Relaxed structures from a DFT study of these cases:
- Mo (Im-3m)
- pseudomorphic Mo on Au(111)

They can include metastable forms and reference structures, such as a clean host or a free molecule. Learned potentials proposed many of the starting structures, and made any amorphous part.

Whole layers (Au8Mo), relaxed in r2SCAN+rVV10 with the first 2 atoms held:
9
Lattice="2.8996 0 0 1.4498 2.5112 0 0 0 38.6" pbc="T T F"
Au 1.45 0.837 2
Au 2.9 1.674 4.367
Au 1.45 2.511 6.729
Au 1.45 0.836 9.103
Au 2.9 1.673 11.475
Au 1.45 2.51 13.851
Au 1.45 0.837 16.23
Au 2.9 1.674 18.614
Mo 1.45 2.51 20.848

Whole layers (Au8Mo), relaxed in r2SCAN+rVV10 with the first 2 atoms held:
9
Lattice="2.8996 0 0 1.4498 2.5112 0 0 0 38.6" pbc="T T F"
Au 1.45 0.837 2
Au 2.9 1.674 4.367
Au 0 0 6.729
Au 1.45 0.837 9.103
Au 2.9 1.674 11.475
Au 1.451 2.511 13.85
Au 1.452 0.836 16.225
Au 2.904 1.673 18.63
Mo 1.455 0.836 20.877

Whole layers (Au8Mo), relaxed in PBEsol with the first 2 atoms held:
9
Lattice="2.8872 0 0 1.4436 2.5004 0 0 0 38.4352" pbc="T T F"
Au 1.444 0.834 1.992
Au 2.887 1.667 4.349
Au 2.887 0.001 6.697
Au 1.444 0.835 9.058
Au 2.887 1.669 11.418
Au 2.887 0.002 13.78
Au 1.444 0.835 16.146
Au 2.887 1.668 18.52
Mo 0 0 20.738

Whole layers (Au8Mo), relaxed in rev-vdW-DF2 with the first 2 atoms held:
9
Lattice="2.9225 0 0 1.4612 2.5309 0 0 0 38.9042" pbc="T T F"
Au 1.461 0.844 2.016
Au 2.922 1.687 4.402
Au 0 0 6.781
Au 1.461 0.843 9.173
Au 2.922 1.687 11.564
Au 1.461 2.53 13.957
Au 1.461 0.843 16.354
Au 2.922 1.686 18.757
Mo 1.461 2.53 20.987

Whole layers (Au8Mo), relaxed in RPBE with the first 2 atoms held:
9
Lattice="2.9686 0 0 1.4843 2.5709 0 0 0 39.5179" pbc="T T F"
Au 1.484 0.857 2.048
Au 2.969 1.714 4.471
Au 2.969 0.003 6.887
Au 1.484 0.863 9.317
Au 2.969 1.722 11.746
Au 2.969 0.011 14.178
Au 1.484 0.87 16.614
Au 2.969 1.729 19.055
Mo 2.969 0.015 21.294

Whole layers (Au8Mo2), relaxed in r2SCAN+rVV10 with the first 2 atoms held:
10
Lattice="2.8996 0 0 1.4498 2.5112 0 0 0 38.6" pbc="T T F"
Au 1.45 0.837 2
Au 2.9 1.674 4.367
Au 1.448 2.504 6.73
Au 1.448 0.823 9.105
Au 2.896 1.652 11.479
Au 1.448 2.484 13.854
Au 1.446 0.806 16.232
Au 2.901 1.645 18.623
Mo 4.274 2.438 20.96
Mo 2.11 1.189 22.906

Whole layers (Au8Mo2), relaxed in r2SCAN+rVV10 with the first 2 atoms held:
10
Lattice="2.8996 0 0 1.4498 2.5112 0 0 0 38.6" pbc="T T F"
Au 1.45 0.837 2
Au 2.9 1.674 4.367
Au 2.898 0.005 6.73
Au 1.446 0.844 9.105
Au 2.893 1.684 11.479
Au 2.891 0.007 13.854
Au 1.439 0.844 16.232
Au 2.887 1.672 18.623
Mo 2.886 0.085 20.96
Mo 1.437 0.072 22.905

Whole layers (Au8Mo2), relaxed in PBEsol with the first 2 atoms held:
10
Lattice="2.8872 0 0 1.4436 2.5004 0 0 0 38.4352" pbc="T T F"
Au 1.444 0.834 1.992
Au 2.887 1.667 4.349
Au 4.325 2.496 6.698
Au 1.433 0.826 9.062
Au 2.871 1.654 11.423
Au 4.314 2.485 13.786
Au 1.425 0.814 16.152
Au 2.877 1.649 18.532
Mo 4.249 2.44 20.856
Mo 2.099 1.198 22.803

Whole layers (Au8Mo2), relaxed in rev-vdW-DF2 with the first 2 atoms held:
10
Lattice="2.9225 0 0 1.4612 2.5309 0 0 0 38.9042" pbc="T T F"
Au 1.461 0.844 2.016
Au 2.922 1.687 4.402
Au 2.916 0.002 6.782
Au 1.449 0.85 9.175
Au 2.903 1.695 11.566
Au 2.9 0.012 13.959
Au 1.435 0.857 16.356
Au 2.898 1.705 18.766
Mo 4.28 2.504 21.105
Mo 2.103 1.247 23.044

Whole layers (Au8Mo2), relaxed in RPBE with the first 2 atoms held:
10
Lattice="2.9686 0 0 1.4843 2.5709 0 0 0 39.5179" pbc="T T F"
Au 1.484 0.857 2.048
Au 2.969 1.714 4.471
Au 4.45 2.57 6.889
Au 1.479 0.855 9.321
Au 2.96 1.711 11.751
Au 4.443 2.568 14.184
Au 1.472 0.853 16.621
Au 2.959 1.712 19.075
Mo 4.357 2.518 21.44
Mo 2.141 1.239 23.361

Whole layers (Au8Mo3), relaxed in r2SCAN+rVV10 with the first 2 atoms held:
11
Lattice="2.8996 0 0 1.4498 2.5112 0 0 0 38.6" pbc="T T F"
Au 1.45 0.837 2
Au 2.9 1.674 4.367
Au 2.894 0.001 6.73
Au 1.439 0.838 9.105
Au 2.882 1.675 11.478
Au 2.878 0.002 13.854
Au 1.422 0.838 16.235
Au 2.877 1.68 18.619
Mo 4.313 2.509 20.901
Mo 2.231 1.308 23.084
Mo 0.122 0.09 25.14

Whole layers (Au8Mo3), relaxed in PBEsol with the first 2 atoms held:
11
Lattice="2.8872 0 0 1.4436 2.5004 0 0 0 38.4352" pbc="T T F"
Au 1.444 0.834 1.992
Au 2.887 1.667 4.349
Au 2.884 0.001 6.698
Au 1.437 0.836 9.06
Au 2.878 1.671 11.422
Au 2.878 0.006 13.785
Au 1.432 0.84 16.154
Au 2.881 1.677 18.529
Mo 2.865 0.001 20.797
Mo 2.289 1.335 22.968
Mo 0.229 0.146 25.014

Whole layers (Au8Mo3), relaxed in rev-vdW-DF2 with the first 2 atoms held:
11
Lattice="2.9225 0 0 1.4612 2.5309 0 0 0 38.9042" pbc="T T F"
Au 1.461 0.844 2.016
Au 2.922 1.687 4.402
Au 0.002 0.002 6.782
Au 1.464 0.846 9.174
Au 2.926 1.691 11.566
Au 0.005 0.005 13.96
Au 1.465 0.85 16.36
Au 2.933 1.7 18.763
Mo 2.916 0.004 21.042
Mo 2.342 1.361 23.214
Mo 0.265 0.163 25.261

Whole layers (Au8Mo3), relaxed in RPBE with the first 2 atoms held:
11
Lattice="2.9686 0 0 1.4843 2.5709 0 0 0 39.5179" pbc="T T F"
Au 1.484 0.857 2.048
Au 2.969 1.714 4.471
Au 2.965 0.005 6.888
Au 1.476 0.867 9.318
Au 2.955 1.728 11.747
Au 2.951 0.018 14.18
Au 1.461 0.877 16.621
Au 2.951 1.74 19.064
Mo 2.933 0.017 21.357
Mo 2.334 1.385 23.544
Mo 0.211 0.159 25.582

Whole layers (Au8Mo), relaxed in r2SCAN+rVV10 with the first 2 atoms held:
9
Lattice="2.8996 0 0 1.4498 2.5112 0 0 0 38.6" pbc="T T F"
Au 1.45 0.837 2
Au 2.9 1.674 4.367
Au 2.9 0.001 6.728
Au 1.45 0.84 9.1
Au 2.9 1.678 11.469
Au 2.9 0.005 13.859
Au 1.45 0.843 16.234
Mo 2.9 1.68 18.476
Au 2.9 0.006 20.753

Whole layers (Au8Mo), relaxed in r2SCAN+rVV10 with the first 2 atoms held:
9
Lattice="2.8996 0 0 1.4498 2.5112 0 0 0 38.6" pbc="T T F"
Au 1.45 0.837 2
Au 2.9 1.674 4.367
Au 0 0.001 6.729
Au 1.451 0.839 9.101
Au 2.901 1.677 11.473
Au 2.9 0.003 13.863
Au 1.449 0.841 16.239
Mo 2.898 1.679 18.469
Au 1.448 0.842 20.73

Whole layers (Au8Mo), relaxed in PBEsol with the first 2 atoms held:
9
Lattice="2.8872 0 0 1.4436 2.5004 0 0 0 38.4352" pbc="T T F"
Au 1.444 0.834 1.992
Au 2.887 1.667 4.349
Au 2.887 0.001 6.699
Au 1.443 0.836 9.06
Au 2.886 1.67 11.421
Au 2.885 0.004 13.798
Au 1.441 0.839 16.167
Mo 2.885 1.673 18.384
Au 1.441 0.839 20.631

Whole layers (Au8Mo), relaxed in rev-vdW-DF2 with the first 2 atoms held:
9
Lattice="2.9225 0 0 1.4612 2.5309 0 0 0 38.9042" pbc="T T F"
Au 1.461 0.844 2.016
Au 2.922 1.687 4.402
Au 0 0 6.781
Au 1.462 0.844 9.171
Au 2.923 1.687 11.562
Au 1.462 2.531 13.971
Au 1.462 0.843 16.364
Mo 2.923 1.686 18.59
Au 1.462 0.842 20.849

Whole layers (Au8Mo), relaxed in RPBE with the first 2 atoms held:
9
Lattice="2.9686 0 0 1.4843 2.5709 0 0 0 39.5179" pbc="T T F"
Au 1.484 0.857 2.048
Au 2.969 1.714 4.471
Au 1.485 2.566 6.888
Au 1.486 0.848 9.318
Au 2.971 1.7 11.748
Au 1.487 2.553 14.203
Au 1.488 0.837 16.635
Mo 2.972 1.694 18.876
Au 1.488 0.836 21.149
